Relaxed structures: P63/mmc MoSe2(0001) on F-43m AlP(110)

12 cells of MoSe2(0001) on 5 of AlP(110), with [1-210] along [1-11]; the film is strained by −2.7% and −4.7% in the plane and +2.3% along its normal. The learned potential PET-MAD placed the film on the substrate, for up to three pairs of terminations. DFT then relaxed up to 6 Å on each side of the interface, with the rest of the substrate held and the rest of the film rigid, and the same atoms of each slab alone.

The interface (50 Al, 48 Mo, 50 P and 96 Se atoms), relaxed in r2SCAN+rVV10:
244
Lattice="-7.7267 5.4636 0 -3.8633 -10.9272 0 0 0 57.6" pbc="T T F"
P -3.868 -9.705 6.574
P -7.732 -4.241 6.574
P -3.868 -4.241 6.574
P -7.732 1.223 6.574
P -3.868 1.223 6.574
Al -5.799 -8.601 7.182
Al -9.663 -3.137 7.182
Al -5.799 -3.137 7.182
Al -1.936 -3.137 7.182
Al -5.799 2.326 7.182
Al -3.864 -10.924 8.597
Al -7.728 -5.461 8.597
Al -3.864 -5.461 8.597
Al -7.728 0.003 8.597
Al -3.864 0.003 8.597
P -5.797 -6.829 8.691
P -9.66 -1.365 8.691
P -5.797 -1.365 8.691
P -1.934 -1.365 8.691
P -5.797 4.099 8.691
P -3.863 -9.585 10.59
Al -5.794 -8.21 10.629
P -7.727 -4.122 10.59
P -3.863 -4.122 10.59
Al -9.657 -2.747 10.629
Al -5.794 -2.747 10.629
Al -1.93 -2.747 10.629
P -7.727 1.342 10.59
P -3.863 1.342 10.59
Al -5.794 2.717 10.629
P -5.795 -6.83 12.537
Al -7.727 -5.464 12.537
Al -3.863 -5.464 12.537
P -9.658 -1.366 12.537
P -5.795 -1.366 12.537
P -1.932 -1.366 12.537
Al -7.727 0 12.537
Al -3.863 0 12.537
Al 0 0 12.537
P -5.795 4.098 12.537
P -3.863 -9.561 14.468
Al -5.795 -8.195 14.468
P -7.727 -4.098 14.468
P -3.863 -4.098 14.468
Al -9.658 -2.732 14.468
Al -5.795 -2.732 14.468
Al -1.932 -2.732 14.468
P -7.727 1.366 14.468
P -3.863 1.366 14.468
Al -5.795 2.732 14.468
P -5.795 -6.83 16.4
Al -7.727 -5.464 16.4
Al -3.863 -5.464 16.4
P -9.658 -1.366 16.4
P -5.795 -1.366 16.4
P -1.932 -1.366 16.4
Al -7.727 0 16.4
Al -3.863 0 16.4
Al 0 0 16.4
P -5.795 4.098 16.4
P -3.863 -9.561 18.332
Al -5.795 -8.195 18.332
P -7.727 -4.098 18.332
P -3.863 -4.098 18.332
Al -9.658 -2.732 18.332
Al -5.795 -2.732 18.332
Al -1.932 -2.732 18.332
P -7.727 1.366 18.332
P -3.863 1.366 18.332
Al -5.795 2.732 18.332
Al -7.729 -5.474 20.246
Al -3.861 -5.472 20.249
Al -7.725 -0.008 20.249
Al -3.863 -0.01 20.248
Al -7.726 5.451 20.245
P -5.795 -6.846 20.271
P -9.656 -1.385 20.278
P -5.795 -1.387 20.278
P -1.931 -1.389 20.282
P -5.796 4.073 20.281
P -3.862 -9.549 22.18
Al -5.794 -8.184 22.249
P -7.727 -4.089 22.186
P -3.862 -4.088 22.193
P -7.728 1.371 22.195
P -3.864 1.373 22.19
Al -9.658 -2.718 22.263
Al -5.795 -2.721 22.263
Al -1.931 -2.719 22.272
Al -5.797 2.742 22.272
Al -7.726 -5.842 23.714
Al -3.862 -5.842 23.723
Al -7.728 -0.382 23.728
Al -3.861 -0.379 23.722
Al -7.727 5.096 23.714
P -5.793 -6.978 24.269
P -9.663 -1.514 24.287
P -5.794 -1.515 24.29
P -1.925 -1.502 24.292
P -5.799 3.969 24.283
Se -3.707 -8.617 27.525
Se -3.393 -5.426 27.532
Se -8.847 -4.974 27.537
Se -5.962 -3.614 27.549
Se -3.078 -2.247 27.547
Se -8.515 -1.792 27.548
Se -2.747 0.946 27.54
Se -8.206 1.396 27.523
Se -7.885 4.59 27.531
Se -6.297 -6.794 27.574
Se -5.636 -0.413 27.564
Se -5.308 2.753 27.554
Mo -4.772 -10.128 29.233
Mo -4.453 -6.945 29.237
Mo -9.921 -6.49 29.235
Mo -4.134 -3.757 29.249
Mo -9.605 -3.297 29.233
Mo -1.236 -2.39 29.225
Mo -9.281 -0.114 29.228
Mo -7.352 -8.311 29.26
Mo -7.03 -5.117 29.261
Mo -6.698 -1.934 29.253
Mo -3.807 -0.569 29.251
Mo -6.388 1.257 29.255
Se -3.704 -8.619 30.935
Se -3.379 -5.437 30.936
Se -8.867 -4.972 30.943
Se -3.055 -2.247 30.942
Se -8.538 -1.785 30.938
Se -2.73 0.939 30.948
Se -8.224 1.4 30.935
Se -7.891 4.583 30.928
Se -6.275 -6.797 30.955
Se -5.956 -3.608 30.958
Se -5.635 -0.419 30.956
Se -5.32 2.77 30.954
Se -4.775 -10.126 34.217
Se -7.351 -8.305 34.217
Se -4.453 -6.939 34.217
Se -9.926 -6.484 34.217
Se -7.029 -5.118 34.217
Se -4.131 -3.752 34.217
Se -9.604 -3.297 34.217
Se -1.234 -2.386 34.217
Se -6.707 -1.931 34.217
Se -3.809 -0.565 34.217
Se -9.282 -0.11 34.217
Se -6.385 1.256 34.217
Mo -3.707 -8.615 35.916
Mo -6.282 -6.794 35.916
Mo -3.385 -5.428 35.916
Mo -8.858 -4.972 35.916
Mo -5.96 -3.606 35.916
Mo -3.063 -2.241 35.916
Mo -8.536 -1.785 35.916
Mo -5.639 -0.419 35.916
Mo -2.741 0.947 35.916
Mo -8.214 1.402 35.916
Mo -5.317 2.768 35.916
Mo -7.892 4.589 35.916
Se -4.775 -10.126 37.615
Se -7.351 -8.305 37.615
Se -4.453 -6.939 37.615
Se -9.926 -6.484 37.615
Se -7.029 -5.118 37.615
Se -4.131 -3.752 37.615
Se -9.604 -3.296 37.615
Se -1.234 -2.386 37.615
Se -6.707 -1.931 37.615
Se -3.809 -0.565 37.615
Se -9.282 -0.109 37.615
Se -6.385 1.257 37.615
Se -3.711 -8.612 40.926
Se -6.286 -6.79 40.926
Se -3.389 -5.424 40.926
Se -8.862 -4.969 40.926
Se -5.964 -3.603 40.926
Se -3.067 -2.237 40.926
Se -8.54 -1.782 40.926
Se -5.642 -0.416 40.926
Se -2.745 0.95 40.926
Se -8.218 1.405 40.926
Se -5.32 2.771 40.926
Se -7.896 4.592 40.926
Mo -4.779 -10.124 42.625
Mo -7.354 -8.302 42.625
Mo -4.457 -6.936 42.625
Mo -9.93 -6.481 42.625
Mo -7.033 -5.115 42.625
Mo -4.135 -3.749 42.625
Mo -9.608 -3.294 42.625
Mo -1.238 -2.384 42.625
Mo -6.711 -1.928 42.625
Mo -3.813 -0.562 42.625
Mo -9.286 -0.107 42.625
Mo -6.389 1.259 42.625
Se -3.709 -8.613 44.324
Se -6.285 -6.791 44.324
Se -3.387 -5.425 44.324
Se -8.86 -4.97 44.324
Se -5.963 -3.604 44.324
Se -3.065 -2.238 44.324
Se -8.538 -1.783 44.324
Se -5.641 -0.417 44.324
Se -2.743 0.949 44.324
Se -8.216 1.404 44.324
Se -5.319 2.77 44.324
Se -7.894 4.591 44.324
Se -4.793 -10.148 47.631
Se -7.368 -8.327 47.631
Se -4.471 -6.961 47.631
Se -9.944 -6.506 47.631
Se -7.046 -5.14 47.631
Se -4.149 -3.774 47.631
Se -9.622 -3.319 47.631
Se -1.252 -2.408 47.631
Se -6.725 -1.953 47.631
Se -3.827 -0.587 47.631
Se -9.3 -0.132 47.631
Se -6.403 1.234 47.631
Mo -3.725 -8.637 49.323
Mo -6.301 -6.816 49.323
Mo -3.403 -5.45 49.323
Mo -8.876 -4.995 49.323
Mo -5.979 -3.629 49.323
Mo -3.081 -2.263 49.323
Mo -8.554 -1.808 49.323
Mo -5.657 -0.442 49.323
Mo -2.759 0.924 49.323
Mo -8.232 1.38 49.323
Mo -5.335 2.745 49.323
Mo -7.91 4.567 49.323
Se -4.792 -10.148 51.022
Se -7.368 -8.327 51.022
Se -4.47 -6.961 51.022
Se -9.943 -6.505 51.022
Se -7.046 -5.14 51.022
Se -4.148 -3.774 51.022
Se -9.621 -3.318 51.022
Se -1.251 -2.408 51.022
Se -6.724 -1.952 51.022
Se -3.826 -0.587 51.022
Se -9.299 -0.131 51.022
Se -6.402 1.235 51.022

The strained slab of P63/mmc MoSe2(0001) alone (48 Mo and 96 Se atoms), relaxed in r2SCAN+rVV10:
144
Lattice="-7.7267 5.4636 0 -3.8633 -10.9272 0 0 0 38.4" pbc="T T F"
Se -3.706 -8.621 7.448
Se -6.281 -6.799 7.448
Se -3.384 -5.434 7.448
Se -8.857 -4.978 7.448
Se -5.959 -3.612 7.448
Se -3.062 -2.246 7.448
Se -8.535 -1.791 7.448
Se -5.638 -0.425 7.448
Se -2.74 0.941 7.448
Se -8.213 1.396 7.448
Se -5.316 2.762 7.448
Se -7.891 4.583 7.448
Mo -4.775 -10.132 9.147
Mo -7.35 -8.311 9.147
Mo -4.453 -6.945 9.147
Mo -9.925 -6.49 9.147
Mo -7.028 -5.124 9.147
Mo -4.13 -3.758 9.147
Mo -9.604 -3.303 9.147
Mo -1.234 -2.392 9.147
Mo -6.707 -1.937 9.147
Mo -3.809 -0.571 9.147
Mo -9.282 -0.116 9.147
Mo -6.384 1.25 9.147
Se -3.706 -8.621 10.847
Se -6.281 -6.8 10.847
Se -3.384 -5.434 10.848
Se -8.857 -4.979 10.848
Se -5.959 -3.613 10.847
Se -3.062 -2.247 10.848
Se -8.535 -1.792 10.848
Se -5.637 -0.426 10.847
Se -2.74 0.94 10.848
Se -8.213 1.396 10.847
Se -5.315 2.761 10.848
Se -7.891 4.583 10.847
Se -4.792 -10.151 14.147
Se -7.368 -8.33 14.147
Se -4.47 -6.964 14.147
Se -9.943 -6.508 14.147
Se -7.046 -5.143 14.147
Se -4.148 -3.777 14.147
Se -9.621 -3.321 14.147
Se -1.251 -2.411 14.147
Se -6.724 -1.955 14.147
Se -3.826 -0.59 14.147
Se -9.299 -0.134 14.147
Se -6.402 1.232 14.147
Mo -3.724 -8.639 15.845
Mo -6.299 -6.818 15.845
Mo -3.402 -5.452 15.845
Mo -8.875 -4.997 15.845
Mo -5.977 -3.631 15.845
Mo -3.08 -2.265 15.845
Mo -8.553 -1.81 15.845
Mo -5.655 -0.444 15.845
Mo -2.758 0.922 15.845
Mo -8.231 1.377 15.845
Mo -5.333 2.743 15.845
Mo -7.909 4.564 15.845
Se -4.792 -10.15 17.545
Se -7.367 -8.329 17.545
Se -4.47 -6.963 17.545
Se -9.943 -6.508 17.545
Se -7.045 -5.142 17.545
Se -4.148 -3.776 17.545
Se -9.621 -3.321 17.545
Se -1.25 -2.41 17.545
Se -6.724 -1.955 17.545
Se -3.826 -0.589 17.545
Se -9.299 -0.134 17.545
Se -6.402 1.232 17.545
Se -3.728 -8.636 20.856
Se -6.303 -6.815 20.856
Se -3.406 -5.449 20.856
Se -8.879 -4.994 20.856
Se -5.981 -3.628 20.856
Se -3.084 -2.262 20.856
Se -8.557 -1.807 20.856
Se -5.659 -0.441 20.856
Se -2.762 0.925 20.856
Se -8.235 1.381 20.856
Se -5.337 2.746 20.856
Se -7.913 4.568 20.856
Mo -4.796 -10.148 22.555
Mo -7.371 -8.327 22.555
Mo -4.474 -6.961 22.555
Mo -9.947 -6.506 22.555
Mo -7.049 -5.14 22.555
Mo -4.152 -3.774 22.555
Mo -9.625 -3.318 22.555
Mo -1.254 -2.408 22.555
Mo -6.728 -1.953 22.555
Mo -3.83 -0.587 22.555
Mo -9.303 -0.132 22.555
Mo -6.406 1.234 22.555
Se -3.726 -8.637 24.253
Se -6.301 -6.816 24.253
Se -3.404 -5.45 24.253
Se -8.877 -4.995 24.253
Se -5.979 -3.629 24.253
Se -3.082 -2.263 24.253
Se -8.555 -1.808 24.253
Se -5.657 -0.442 24.253
Se -2.76 0.924 24.253
Se -8.233 1.379 24.253
Se -5.336 2.745 24.253
Se -7.911 4.567 24.253
Se -4.81 -10.173 27.561
Se -7.385 -8.352 27.561
Se -4.488 -6.986 27.561
Se -9.961 -6.53 27.561
Se -7.063 -5.165 27.561
Se -4.166 -3.799 27.561
Se -9.639 -3.343 27.561
Se -1.268 -2.433 27.561
Se -6.742 -1.978 27.561
Se -3.844 -0.612 27.561
Se -9.317 -0.156 27.561
Se -6.42 1.21 27.561
Mo -3.742 -8.662 29.253
Mo -6.318 -6.84 29.253
Mo -3.42 -5.474 29.253
Mo -8.893 -5.019 29.253
Mo -5.996 -3.653 29.253
Mo -3.098 -2.287 29.253
Mo -8.571 -1.832 29.253
Mo -5.674 -0.466 29.253
Mo -2.776 0.9 29.253
Mo -8.249 1.355 29.253
Mo -5.352 2.721 29.253
Mo -7.927 4.542 29.253
Se -4.809 -10.172 30.951
Se -7.385 -8.351 30.951
Se -4.487 -6.985 30.951
Se -9.96 -6.53 30.951
Se -7.063 -5.164 30.951
Se -4.165 -3.798 30.951
Se -9.638 -3.343 30.951
Se -1.268 -2.432 30.951
Se -6.741 -1.977 30.951
Se -3.843 -0.611 30.951
Se -9.316 -0.156 30.951
Se -6.419 1.21 30.951
